Relaxed structures from a DFT study of interstitial H near the interface of amorphous Al2O3 on amorphous InGaZnO4

They can include metastable forms and reference structures, such as a clean host or a free molecule. Learned potentials proposed many of the starting structures, and made any amorphous part.

A periodic cell (Al52Ga20HIn20O158Zn20, charge +1), relaxed in r2SCAN:
271
Lattice="11 0 0 0 11 0 0 0 25.6374" pbc="T T T"
O 7.589 9.483 0.204
Ga 8.326 3.746 0.317
O 0.303 9.946 0.262
In 2.654 3.826 0.544
Zn 6.952 0.237 0.72
Zn 3.592 0.467 0.672
O 5.733 7.184 0.68
In 9.416 9.121 1.05
Ga 5.704 5.287 1.078
O 9.059 5.317 1.088
In 3.608 7.506 1.089
O 1.414 7.733 1.127
O 5.814 3.205 1.171
O 3.844 5.371 1.27
In 10.958 6.231 1.25
O 9.086 2.674 1.631
O 3.346 9.765 1.6
O 3.143 2.11 1.673
Zn 10.975 2.927 1.721
O 0.393 1.002 1.753
Zn 1.472 9.647 1.88
O 1.017 4.519 2.025
O 5.777 0.256 2.344
O 9.62 7.565 2.533
O 8.774 10.618 2.45
Ga 5.73 2.087 2.57
O 6.406 5.528 2.859
Zn 8.44 5.792 2.952
Ga 10.349 0.313 3.096
O 4.298 7.658 3.105
Ga 2.816 1.987 3.467
Zn 8.799 2.857 3.54
O 0.373 9.726 3.494
In 4.262 9.85 3.511
O 1.009 6.687 3.635
O 7.113 2.057 3.804
O 4.557 2.668 3.911
Ga 1.341 4.851 3.915
Zn 5.002 4.675 3.99
Ga 10.706 7.976 3.984
O 2.878 0.324 4.177
O 1.463 2.972 4.174
O 9.354 4.537 4.243
In 7.373 10.907 4.158
Zn 2.853 7.079 4.268
In 6.04 7.304 4.315
O 10.045 1.45 4.501
O 3.185 5.136 4.528
O 6.023 9.369 4.466
O 7.938 6.884 5.011
O 2.931 8.792 5.116
Zn 1.573 10.148 5.058
Ga 5.698 2.409 5.516
O 6.185 4.21 5.524
O 8.771 10.046 5.496
Zn 0.102 2.955 5.641
O 10.666 8.105 5.773
O 6.573 0.879 5.95
O 0.863 4.906 5.851
In 8.289 4.975 5.972
O 5.017 6.786 6.112
In 2.786 4.09 6.42
In 9.759 0.538 6.522
O 4.117 2.346 6.584
In 8.681 8.231 6.634
Zn 0.294 6.515 6.748
O 0.815 10.739 6.735
In 3.864 8.278 6.939
O 9.701 2.638 7.019
Zn 2.723 0.93 7.093
O 1.476 2.536 7.125
O 4.12 10.384 7.297
Zn 5.653 5.396 7.393
O 9.417 6.274 7.388
O 1.738 7.667 7.609
In 6.34 10.809 7.682
O 7.419 4.437 7.799
O 7.012 8.789 7.792
Ga 0.801 9.281 7.904
O 3.994 4.518 8.046
O 8.416 0.406 8.167
In 8.066 2.554 8.521
O 6.055 1.877 8.636
Ga 4.391 2.71 8.56
O 10.092 9.009 8.584
In 0.234 3.038 8.786
Zn 8.536 5.508 9.039
O 4.181 8.315 9.044
O 3.301 1.165 9.096
Ga 3.853 10.209 9.213
O 5.919 6.105 9.276
O 1.935 9.75 9.349
O 10.938 1.083 9.466
O 9.434 3.801 9.644
Zn 2.244 7.589 9.585
In 6.293 8.141 9.666
O 5.674 10.39 9.801
O 1.685 3.882 9.991
In 9.337 10.955 10.038
Zn 1.625 0.51 10.105
Ga 9.978 7.893 10.12
O 8.309 7.064 10.221
Ga 4.687 5.276 10.347
O 4.53 3.408 10.38
O 0.476 6.908 10.363
Zn 6.083 1.27 10.552
O 8.036 1.531 10.586
O 3.194 6.398 10.765
Ga 2.87 2.997 11.188
O 9.761 9.363 11.284
In 1.198 5.316 11.592
O 2.166 1.389 11.684
In 9.178 2.86 11.73
O 3.388 9.356 11.808
O 5.899 8.48 11.95
O 5.432 5.922 12.018
Zn 7.524 6.285 11.971
Ga 4.223 7.503 11.969
O 5.205 1.218 12.235
O 10.96 3.664 12.256
O 8.12 4.545 12.397
Zn 4.999 10.322 12.387
O 2.835 4.226 12.527
O 10.107 1.048 12.716
Ga 0.926 1.26 13.023
Ga 9.803 8.939 13.089
O 8.307 7.754 13.207
Ga 2.293 9.118 13.307
Zn 4.348 4.887 13.433
O 0.551 8.275 13.399
O 3.262 7.36 13.504
O 0.597 5.606 13.636
Ga 5.929 2.034 13.677
O 7.787 2.183 13.743
Ga 6.696 8.439 13.762
O 1.531 10.75 13.892
O 5.873 3.837 14.016
Al 0.065 3.99 14.049
Al 7.75 4.062 14.054
O 6.251 10.191 14.057
O 0.973 2.495 14.338
Al 0.663 6.984 14.634
O 9.496 9.943 14.578
In 9.314 1.075 14.767
O 9.441 3.795 14.839
O 7.477 5.583 15.037
O 3.124 9.243 15.1
O 5.75 7.614 15.223
O 4.136 5.705 15.34
Al 3.653 7.517 15.32
O 5.325 1.453 15.369
O 10.219 7.242 15.594
Al 1.951 10.448 15.628
O 1.984 6.784 15.742
Al 6.191 10.932 15.661
O 3.081 3.407 15.824
Al 5.837 5.702 15.824
Al 8.66 6.496 16.041
Al 9.843 8.981 16.039
Al 1.42 2.524 16.078
O 0.675 4.267 16.087
Al 2.463 5.058 16.083
O 7.834 0.317 16.211
O 2.257 0.999 16.308
Al 4.609 2.769 16.401
O 8.205 8.252 16.36
O 0.477 9.674 16.367
O 10.542 1.872 16.485
Al 9.833 3.579 16.663
O 5.754 4.111 16.774
O 5.546 9.758 16.8
Al 6.53 8.227 16.932
O 8.084 2.815 17.241
O 8.942 5.155 17.197
O 3.975 7.666 17.305
O 6.663 6.4 17.37
Al 7.289 4.331 17.619
O 2.748 10.173 17.717
Al 7.912 1.155 17.766
O 4.312 1.941 17.921
O 2.536 5.215 17.859
Al 4.205 9.314 17.852
Al 2.651 1.06 18.138
O 1.556 2.586 18.064
Al 1 9.588 18.075
Al 2.746 6.878 18.343
O 10.33 3.52 18.5
Al 10.893 1.79 18.619
Al 1.162 4.312 18.632
O 1.39 7.955 18.56
O 10.208 9.098 18.578
O 6.501 0.541 18.654
O 6.76 8.511 18.719
O 0.88 0.207 18.832
O 9.329 0.816 18.76
O 0.128 5.755 18.893
Al 7.219 6.798 19.147
Al 9.466 5.056 19.203
O 7.475 4.751 19.333
Al 10.717 7.447 19.275
O 8.958 6.845 19.354
Al 5.134 1.529 19.461
O 4.569 9.352 19.648
Al 9.494 10.308 19.66
Al 6.401 9.98 19.787
O 3.354 0.913 19.892
O 3.438 6.751 19.979
O 5.955 6.402 20.35
O 0.455 1.917 20.437
O 1.868 4.273 20.362
O 5.998 2.814 20.459
O 8.008 10.172 20.522
Al 0.987 0.205 20.712
Al 4.852 7.774 20.749
Al 6.169 4.638 20.781
O 5.585 0.363 20.888
O 9.768 4.719 20.944
O 2.095 9.773 20.873
Al 3.779 10.503 20.941
O 0.18 7.456 21.005
Al 2.953 5.482 21.095
O 10.46 10.372 21.095
Al 1.323 2.983 21.459
O 6.206 8.784 21.494
O 4.394 4.585 21.647
Al 6.609 1.662 21.805
Al 0.062 5.77 21.791
Al 1.697 8.189 21.793
O 3.618 8.205 22.034
Al 7.616 9.608 22.144
O 8.28 2.327 22.247
O 7.208 4.849 22.308
O 1.832 6.233 22.272
Al 8.876 4.151 22.369
O 1.015 0.493 22.537
O 2.719 2.459 22.493
O 0.424 3.926 22.619
O 3.888 10.927 22.768
Al 4.174 3.362 22.907
Al 10.634 10.263 22.878
O 7.03 0.106 23.027
O 9.091 9.082 23.009
O 5.641 2.394 23.133
O 9.851 5.937 23.122
Al 2.492 0.859 23.307
O 0.796 8.886 23.291
Al 6.617 5.746 23.726
O 5.056 6.417 23.653
Al 4.171 7.885 23.65
Al 5.378 10.81 23.739
Al 9.314 7.462 23.776
Al 8.672 1.674 23.87
O 10.032 0.564 24.215
O 9.318 3.517 24.211
O 7.615 7.157 24.205
Al 0.079 3.887 24.291
H 1.502 5.74 24.282
O 5.368 9.109 24.267
O 4.078 3.454 24.678
O 2.829 7.992 24.764
O 2.16 0.577 24.978
Al 5.727 2.613 25.029
O 1.115 5.203 25.006
Al 1.068 8.457 25.031
O 6.74 4.607 25.128
O 5.214 0.788 25.225
O 7.511 1.941 25.203
O 10.308 7.676 25.245
Al 6.578 8.209 25.208
O 0.66 2.671 25.406
Al 0.463 0.787 25.535

A periodic cell (Al52Ga20HIn20O158Zn20, charge +1), relaxed in r2SCAN:
271
Lattice="11 0 0 0 11 0 0 0 25.6374" pbc="T T T"
O 0.292 9.908 0.241
Ga 8.314 3.732 0.338
O 7.597 9.492 0.263
In 2.555 3.927 0.515
O 5.66 7.135 0.539
Zn 6.981 0.271 0.725
Zn 3.562 0.524 0.695
Ga 5.681 5.272 1.107
O 8.962 5.321 1.097
In 3.56 7.495 1.106
O 1.391 7.71 1.12
In 9.442 9.088 1.088
O 5.851 3.222 1.183
In 10.949 6.129 1.174
O 3.827 5.372 1.312
O 3.093 2.188 1.645
O 9.092 2.643 1.622
O 3.358 9.778 1.581
O 0.412 0.95 1.749
Zn 10.994 2.87 1.666
Zn 1.48 9.645 1.852
O 0.935 4.459 2.175
O 5.811 0.282 2.339
O 9.661 7.523 2.541
O 8.805 10.599 2.477
Ga 5.799 2.108 2.591
O 6.395 5.559 2.863
Zn 8.452 5.804 2.975
Ga 10.383 0.29 3.115
O 4.328 7.68 3.086
Ga 2.848 2.015 3.447
Zn 8.863 2.861 3.534
O 0.409 9.709 3.497
In 4.289 9.865 3.486
O 1.082 6.707 3.688
O 7.173 2.064 3.82
O 4.598 2.673 3.902
Zn 5.006 4.688 4.007
Ga 1.347 4.863 3.974
Ga 10.756 7.956 3.982
O 2.9 0.333 4.12
In 7.4 10.915 4.165
O 9.358 4.543 4.261
Zn 2.903 7.101 4.291
In 6.05 7.319 4.327
O 1.62 2.993 4.35
O 6.047 9.382 4.449
O 10.109 1.456 4.505
O 3.213 5.169 4.568
O 7.945 6.882 5.015
Zn 1.617 10.171 5.045
O 2.982 8.823 5.125
Ga 5.702 2.409 5.529
O 6.188 4.21 5.537
O 8.788 10.06 5.508
Zn 0.122 2.946 5.67
O 10.668 8.105 5.776
O 0.851 4.904 5.891
O 6.577 0.879 5.951
In 8.296 4.974 5.984
O 5.046 6.809 6.129
In 2.785 4.046 6.399
In 9.781 0.543 6.531
O 4.123 2.321 6.592
In 8.688 8.234 6.626
O 0.84 10.739 6.73
Zn 0.295 6.522 6.758
O 9.702 2.638 7.026
In 3.878 8.287 6.954
Zn 2.72 0.922 7.122
O 1.479 2.524 7.18
O 4.134 10.389 7.322
Zn 5.65 5.388 7.387
O 9.414 6.285 7.402
O 1.75 7.672 7.612
In 6.345 10.814 7.686
O 7.421 4.434 7.806
O 7.023 8.798 7.794
Ga 0.81 9.282 7.898
O 3.994 4.506 8.036
O 8.423 0.408 8.17
In 8.07 2.554 8.522
O 6.059 1.876 8.64
Ga 4.394 2.709 8.561
O 10.104 9.022 8.596
In 0.234 3.049 8.808
Zn 8.529 5.514 9.042
O 3.313 1.165 9.122
O 4.188 8.316 9.062
Ga 3.862 10.21 9.235
O 5.923 6.106 9.273
O 1.94 9.754 9.351
O 10.932 1.095 9.493
Zn 2.245 7.592 9.586
O 9.43 3.807 9.651
In 6.302 8.141 9.661
O 5.686 10.388 9.821
O 1.69 3.894 10.004
In 9.335 10.95 10.039
Zn 1.624 0.512 10.105
Ga 9.981 7.899 10.124
O 8.31 7.07 10.228
Ga 4.686 5.277 10.336
O 4.535 3.41 10.384
O 0.479 6.917 10.374
Zn 6.084 1.278 10.554
O 8.036 1.53 10.592
O 3.193 6.396 10.765
Ga 2.875 2.997 11.187
O 9.752 9.363 11.295
In 1.209 5.324 11.597
O 2.164 1.392 11.686
In 9.176 2.865 11.723
O 3.393 9.358 11.802
O 5.43 5.921 12.015
Zn 7.52 6.283 11.965
Ga 4.224 7.502 11.964
O 5.901 8.474 11.957
O 5.203 1.22 12.238
O 10.951 3.681 12.251
O 8.11 4.542 12.398
Zn 5.013 10.321 12.37
O 2.833 4.219 12.535
O 10.101 1.058 12.724
Ga 0.921 1.268 13.017
Ga 9.798 8.935 13.098
O 8.309 7.74 13.222
Ga 2.291 9.122 13.294
Zn 4.349 4.885 13.419
O 0.55 8.276 13.4
O 3.254 7.364 13.498
Ga 5.924 2.036 13.678
O 0.619 5.606 13.653
O 7.781 2.184 13.759
Ga 6.696 8.435 13.759
O 1.521 10.751 13.879
O 5.867 3.839 14.025
Al 0.058 3.994 14.035
Al 7.746 4.059 14.054
O 6.256 10.188 14.054
O 0.966 2.503 14.334
Al 0.665 6.993 14.639
O 9.488 9.935 14.591
In 9.309 1.065 14.764
O 9.441 3.815 14.834
O 7.468 5.575 15.047
O 3.12 9.248 15.094
O 5.741 7.608 15.22
O 4.122 5.703 15.331
Al 3.649 7.52 15.31
O 5.318 1.449 15.369
O 10.222 7.248 15.602
Al 1.94 10.45 15.61
Al 6.189 10.932 15.654
O 3.07 3.402 15.818
Al 5.821 5.69 15.815
O 1.981 6.792 15.756
Al 8.665 6.493 16.024
Al 1.408 2.519 16.073
O 0.669 4.264 16.109
Al 2.454 5.053 16.069
Al 9.833 8.983 16.064
O 7.829 0.313 16.213
O 2.249 0.995 16.3
Al 4.598 2.765 16.395
O 8.19 8.237 16.361
O 0.478 9.674 16.358
O 10.53 1.869 16.473
Al 9.832 3.581 16.651
O 5.741 4.105 16.772
O 5.543 9.761 16.794
Al 6.51 8.216 16.917
O 8.08 2.824 17.223
O 8.944 5.16 17.192
O 3.969 7.676 17.286
O 6.639 6.384 17.377
Al 7.287 4.342 17.593
O 2.736 10.178 17.721
Al 7.903 1.167 17.756
O 2.529 5.21 17.846
Al 4.194 9.323 17.832
O 4.293 1.948 17.919
Al 2.638 1.059 18.132
O 1.539 2.571 18.058
Al 0.992 9.593 18.065
Al 2.727 6.882 18.3
O 10.324 3.519 18.494
O 10.178 9.099 18.531
O 6.487 0.569 18.65
Al 10.88 1.788 18.627
Al 1.157 4.3 18.61
O 1.375 7.96 18.566
O 6.729 8.507 18.711
O 0.858 0.2 18.838
O 9.313 0.822 18.755
O 0.138 5.754 18.917
Al 7.208 6.806 19.128
Al 9.47 5.05 19.192
O 7.486 4.726 19.321
O 8.943 6.836 19.323
Al 10.692 7.452 19.261
Al 5.108 1.544 19.46
O 4.553 9.366 19.631
Al 9.479 10.304 19.642
Al 6.383 9.997 19.766
O 3.335 0.918 19.889
O 3.466 6.731 19.917
O 1.899 4.207 20.326
O 0.427 1.91 20.45
O 5.961 6.383 20.356
O 5.929 2.853 20.489
O 7.988 10.169 20.499
Al 0.962 0.196 20.716
Al 6.26 4.636 20.747
Al 4.841 7.779 20.695
O 5.569 0.381 20.875
O 9.759 4.718 20.933
O 2.085 9.765 20.872
Al 3.763 10.509 20.928
Al 2.896 5.485 21.02
O 0.075 7.511 20.999
O 10.438 10.358 21.081
Al 1.282 2.991 21.471
O 6.184 8.779 21.47
Al 6.592 1.665 21.822
O 4.312 4.691 21.815
Al 0.016 5.812 21.79
Al 1.642 8.178 21.765
O 3.615 8.164 22.006
O 1.783 6.28 22.126
Al 7.586 9.616 22.124
O 8.259 2.344 22.252
O 7.211 4.856 22.31
Al 8.912 4.17 22.394
O 0.988 0.457 22.539
O 2.678 2.422 22.494
O 0.404 3.961 22.631
O 3.875 10.898 22.766
Al 4.113 3.316 22.938
H 4.623 5.791 22.854
Al 10.599 10.242 22.873
O 6.995 0.107 23.002
O 9.051 9.086 22.993
O 5.598 2.378 23.137
O 9.762 5.952 23.086
Al 2.462 0.816 23.309
O 0.761 8.849 23.281
O 5.06 6.414 23.515
Al 4.149 7.996 23.639
Al 5.368 10.845 23.747
Al 6.705 5.738 23.755
Al 9.295 7.484 23.767
Al 8.702 1.714 23.877
O 9.997 0.528 24.195
O 9.316 3.535 24.214
O 7.58 7.195 24.204
O 5.401 9.117 24.246
Al 0.108 3.921 24.338
O 4.062 3.488 24.694
O 2.844 8.024 24.761
O 2.158 0.52 24.974
Al 5.71 2.633 25.039
Al 1.046 8.387 25.019
O 6.703 4.596 25.105
O 5.201 0.805 25.236
O 7.504 1.95 25.19
O 0.996 5.148 25.208
O 10.264 7.665 25.239
Al 6.591 8.254 25.249
O 0.598 2.57 25.355
Al 0.45 0.737 25.515

A periodic cell (Al52Ga20HIn20O158Zn20, charge +1), relaxed in r2SCAN:
271
Lattice="11 0 0 0 11 0 0 0 25.6374" pbc="T T T"
O 7.602 9.466 0.213
O 0.321 9.921 0.236
Ga 8.38 3.831 0.317
In 2.463 3.964 0.586
Zn 3.591 0.533 0.696
O 5.751 7.153 0.707
Zn 7.06 0.24 0.765
In 9.445 9.1 1.046
O 5.73 3.197 1.118
Ga 5.695 5.274 1.13
O 8.955 5.402 1.124
In 3.592 7.517 1.091
O 1.399 7.725 1.145
O 3.83 5.381 1.246
In 10.942 6.179 1.21
O 3.059 2.212 1.626
O 9.061 2.716 1.62
O 3.36 9.792 1.577
O 0.385 0.976 1.737
Zn 10.961 2.883 1.677
Zn 1.481 9.642 1.857
O 0.906 4.475 2.195
O 5.792 0.284 2.308
O 8.769 10.641 2.413
O 9.644 7.577 2.55
Ga 5.765 2.112 2.555
O 6.382 5.491 2.894
Zn 8.445 5.844 3.014
Ga 10.353 0.301 3.092
O 4.292 7.667 3.097
Ga 2.821 2.026 3.436
Zn 8.825 2.883 3.539
O 0.389 9.737 3.494
In 4.272 9.861 3.484
O 1.034 6.712 3.702
O 7.141 2.069 3.783
O 4.575 2.671 3.884
Zn 4.977 4.681 4.042
Ga 1.305 4.87 4.002
Ga 10.732 7.993 3.993
O 2.882 0.339 4.092
In 7.378 10.921 4.14
O 1.588 2.992 4.347
O 9.362 4.548 4.273
Zn 2.86 7.107 4.288
In 6.027 7.309 4.309
O 6.039 9.373 4.42
O 10.069 1.462 4.483
O 3.179 5.172 4.572
O 7.93 6.87 4.986
Zn 1.607 10.196 5.04
O 2.96 8.833 5.12
Ga 5.674 2.397 5.519
O 8.774 10.054 5.468
O 6.171 4.192 5.551
Zn 0.097 2.944 5.673
O 10.651 8.122 5.789
O 6.557 0.869 5.926
O 0.83 4.905 5.91
In 8.282 4.965 5.99
O 5.036 6.805 6.121
In 2.764 4.045 6.408
In 9.755 0.54 6.508
O 4.099 2.314 6.583
In 8.664 8.235 6.613
O 0.82 10.746 6.724
Zn 0.275 6.53 6.764
In 3.865 8.285 6.945
O 9.675 2.633 7.011
Zn 2.699 0.922 7.132
O 1.457 2.524 7.181
O 4.119 10.389 7.313
Zn 5.638 5.389 7.393
O 9.39 6.291 7.392
O 1.738 7.674 7.605
In 6.329 10.815 7.674
O 7.41 4.435 7.814
O 7.005 8.795 7.777
Ga 0.796 9.285 7.891
O 3.984 4.501 8.03
O 8.41 0.401 8.152
In 8.063 2.551 8.522
O 6.052 1.871 8.628
Ga 4.388 2.708 8.559
O 10.093 9.024 8.593
In 0.229 3.047 8.819
Zn 8.521 5.513 9.045
O 3.305 1.163 9.12
O 4.178 8.316 9.052
Ga 3.853 10.208 9.229
O 5.91 6.108 9.272
O 1.93 9.754 9.342
O 10.928 1.091 9.49
O 9.426 3.806 9.646
Zn 2.24 7.59 9.582
In 6.293 8.143 9.658
O 5.681 10.386 9.804
O 1.694 3.889 10.004
In 9.331 10.939 10.018
Zn 1.617 0.505 10.114
Ga 9.978 7.896 10.121
O 8.303 7.073 10.221
Ga 4.686 5.277 10.349
O 4.536 3.409 10.378
O 0.474 6.907 10.36
Zn 6.084 1.268 10.549
O 8.037 1.523 10.58
O 3.192 6.4 10.765
Ga 2.879 2.993 11.19
O 9.759 9.363 11.287
In 1.21 5.321 11.596
O 2.166 1.388 11.687
In 9.175 2.852 11.731
O 3.389 9.362 11.802
O 5.899 8.48 11.95
O 5.433 5.924 12.017
Zn 7.523 6.283 11.969
Ga 4.224 7.506 11.965
O 5.206 1.22 12.233
O 10.952 3.677 12.248
O 8.115 4.541 12.392
Zn 5.005 10.323 12.383
O 2.844 4.223 12.528
O 10.109 1.057 12.727
Ga 0.927 1.264 13.026
Ga 9.804 8.935 13.09
O 8.309 7.747 13.207
Ga 2.293 9.122 13.3
Zn 4.354 4.886 13.43
O 0.553 8.272 13.396
O 3.259 7.363 13.498
O 0.621 5.602 13.646
Ga 5.931 2.034 13.676
O 7.788 2.182 13.745
Ga 6.7 8.438 13.757
O 1.525 10.749 13.89
O 5.876 3.837 14.017
Al 0.064 3.991 14.037
Al 7.752 4.062 14.051
O 6.258 10.192 14.052
O 0.986 2.508 14.331
Al 0.669 6.987 14.637
O 9.495 9.936 14.579
In 9.314 1.067 14.767
O 9.445 3.807 14.832
O 7.476 5.58 15.037
O 3.127 9.247 15.09
O 5.75 7.614 15.214
O 4.135 5.704 15.332
Al 3.659 7.521 15.312
O 5.328 1.452 15.369
O 10.224 7.241 15.596
Al 1.951 10.447 15.624
O 1.989 6.788 15.75
Al 6.196 10.933 15.655
O 3.082 3.403 15.824
Al 5.835 5.699 15.82
Al 8.665 6.49 16.033
Al 9.841 8.979 16.046
Al 1.418 2.519 16.075
O 0.677 4.263 16.105
Al 2.464 5.053 16.072
O 7.838 0.309 16.211
O 2.263 0.997 16.303
Al 4.609 2.766 16.402
O 8.203 8.243 16.351
O 0.478 9.675 16.361
O 10.541 1.867 16.465
Al 9.837 3.574 16.654
O 5.754 4.109 16.772
O 5.548 9.761 16.792
Al 6.529 8.227 16.92
O 8.087 2.81 17.225
O 8.944 5.149 17.192
O 3.977 7.677 17.277
O 6.657 6.399 17.367
Al 7.295 4.326 17.605
O 2.743 10.17 17.713
Al 7.917 1.154 17.762
O 2.538 5.212 17.848
Al 4.205 9.32 17.838
O 4.313 1.944 17.927
Al 2.651 1.057 18.138
O 1.549 2.571 18.061
Al 0.992 9.588 18.07
Al 2.735 6.887 18.295
O 10.329 3.51 18.496
Al 10.896 1.785 18.64
Al 1.163 4.303 18.612
O 1.376 7.953 18.551
O 10.191 9.096 18.558
O 6.505 0.549 18.652
O 6.769 8.519 18.707
O 0.877 0.198 18.84
O 9.331 0.814 18.759
O 0.135 5.747 18.902
Al 7.221 6.806 19.13
Al 9.473 5.042 19.203
O 7.474 4.725 19.325
O 8.954 6.827 19.337
Al 10.705 7.443 19.27
Al 5.136 1.526 19.468
O 4.574 9.356 19.631
Al 9.49 10.302 19.658
Al 6.403 9.985 19.779
O 3.347 0.907 19.892
O 3.466 6.764 19.909
O 1.888 4.229 20.329
O 5.972 6.404 20.337
O 0.45 1.903 20.457
O 5.986 2.801 20.505
O 8.003 10.188 20.525
Al 0.992 0.186 20.716
Al 6.187 4.638 20.75
Al 4.855 7.773 20.713
O 5.574 0.361 20.882
O 9.781 4.698 20.942
O 2.111 9.75 20.874
Al 3.788 10.496 20.933
Al 2.946 5.492 21
O 0.118 7.482 21.004
O 10.463 10.352 21.088
Al 1.309 2.992 21.466
O 6.206 8.772 21.475
O 4.395 4.61 21.562
Al 0.064 5.784 21.795
Al 1.687 8.158 21.774
Al 6.601 1.642 21.853
O 3.647 8.15 22.03
O 1.834 6.26 22.138
Al 7.595 9.612 22.141
O 8.265 2.34 22.293
O 7.196 4.859 22.296
Al 8.883 4.198 22.385
O 1.017 0.453 22.539
O 2.726 2.418 22.479
O 0.462 3.964 22.643
Al 4.164 3.363 22.764
O 3.894 10.893 22.766
Al 10.631 10.226 22.873
O 6.961 0.088 23.018
O 9.066 9.078 23.004
O 9.796 5.932 23.09
O 5.608 2.451 23.179
Al 2.494 0.816 23.298
O 0.788 8.842 23.281
Al 6.612 5.725 23.727
Al 4.159 7.831 23.658
O 4.988 6.3 23.763
Al 9.29 7.459 23.765
Al 5.353 10.761 23.778
Al 8.769 1.731 23.895
O 10.045 0.536 24.201
O 9.339 3.553 24.227
O 7.581 7.142 24.195
Al 0.125 3.966 24.332
O 5.367 9.053 24.281
H 4.193 4.879 24.441
O 3.948 3.91 24.488
O 2.84 8.004 24.775
O 2.187 0.577 24.973
Al 5.887 2.593 25.017
Al 1.061 8.382 25.019
O 6.737 4.537 25.094
O 5.193 0.842 25.199
O 7.572 1.889 25.208
O 0.968 5.195 25.237
O 10.274 7.673 25.233
Al 6.588 8.192 25.245
O 0.616 2.614 25.369
Al 0.478 0.758 25.51
